Relaxed crystal structures

KBa2Au2Bi (P-3m1), relaxed in r2SCAN+rVV10:
{"group": "P-3m1", "cell": {"a": 5.698, "c": 7.068}, "sites": [["Bi", "1a", 0, 0, 0], ["K", "1b", 0, 0, 0.5], ["Au", "2d", "1/3", "2/3", 0.3143], ["Ba", "2d", "1/3", "2/3", 0.7976]]}

RbK2Au3Bi2 (R-3m), relaxed in r2SCAN+rVV10:
{"group": "R-3m", "cell": {"a": 6.219, "c": 22.039}, "sites": [["Au", "9e", 0.5, 0, 0], ["Bi", "6c", 0, 0, 0.2377], ["K", "6c", 0, 0, 0.0768], ["Rb", "3b", 0, 0, 0.5]]}

Rb2NaAu3Bi2 (R3m), relaxed in r2SCAN+rVV10:
{"group": "R3m", "cell": {"a": 6.151, "c": 22.13}, "sites": [["Au", "9b", 0.4995, 0.5005, 0], ["Bi", "3a", 0, 0, 0.2361], ["Bi", "3a", 0, 0, 0.7619], ["Na", "3a", 0, 0, 0.0751], ["Rb", "3a", 0, 0, 0.9225], ["Rb", "3a", 0, 0, 0.4962]]}

Rb3CuAu2Bi2 (C2/m), relaxed in r2SCAN+rVV10:
{"group": "C2/m", "cell": {"a": 10.702, "b": 6.509, "c": 8.239, "beta": 115.96}, "sites": [["Cu", "2b", 0, 0.5, 0], ["Au", "4e", 0.25, 0.25, 0], ["Bi", "4i", 0.2541, 0, 0.7318], ["Rb", "4i", 0.0777, 0, 0.2388], ["Rb", "2d", 0, 0.5, 0.5]]}

K2NaAu3Bi2 (R3m), relaxed in r2SCAN+rVV10:
{"group": "R3m", "cell": {"a": 5.977, "c": 21.966}, "sites": [["Au", "9b", 0.4994, 0.5006, 0], ["Bi", "3a", 0, 0, 0.2326], ["Bi", "3a", 0, 0, 0.7654], ["Na", "3a", 0, 0, 0.0743], ["K", "3a", 0, 0, 0.923], ["K", "3a", 0, 0, 0.4958]]}

Rb2NaAu3Bi2 (P21/m), relaxed in r2SCAN+rVV10:
{"group": "P2_1/m", "cell": {"a": 10.885, "b": 6.073, "c": 8.224, "beta": 116.64}, "sites": [["Au", "2a", 0, 0, 0], ["Au", "2b", 0.5, 0, 0], ["Au", "2e", 0.7678, 0.25, -0.0231], ["Bi", "2e", 0.5025, 0.25, 0.7174], ["Bi", "2e", 0.0284, 0.25, 0.2947], ["Na", "2e", 0.3187, 0.25, 0.2349], ["Rb", "2e", 0.178, 0.25, 0.7749], ["Rb", "2e", 0.7432, 0.25, 0.4865]]}

K3AgAu2Bi2 (C2/m), relaxed in r2SCAN+rVV10:
{"group": "C2/m", "cell": {"a": 10.48, "b": 6.228, "c": 8.123, "beta": 113.66}, "sites": [["Ag", "2b", 0, 0.5, 0], ["Au", "4e", 0.25, 0.25, 0], ["Bi", "4i", 0.2372, 0, 0.711], ["K", "4i", 0.0811, 0, 0.237], ["K", "2d", 0, 0.5, 0.5]]}

K3Au3Bi2 (P63mc), relaxed in r2SCAN+rVV10:
{"group": "P6_3mc", "cell": {"a": 6.288, "c": 16.288}, "sites": [["Au", "6c", 0.1781, 0.8219, 0], ["Bi", "2a", 0, 0, 0.1167], ["Bi", "2b", "1/3", "2/3", 0.8601], ["K", "2b", "1/3", "2/3", 0.6324], ["K", "2b", "1/3", "2/3", 0.4083], ["K", "2a", 0, 0, 0.3298]]}

K3Au3Bi2 (P-3m1), relaxed in r2SCAN+rVV10:
{"group": "P-3m1", "cell": {"a": 6.491, "c": 8.383}, "sites": [["Au", "3e", 0.5, 0, 0], ["Bi", "2d", "1/3", "2/3", 0.2411], ["K", "2d", "1/3", "2/3", 0.6703], ["K", "1a", 0, 0, 0]]}
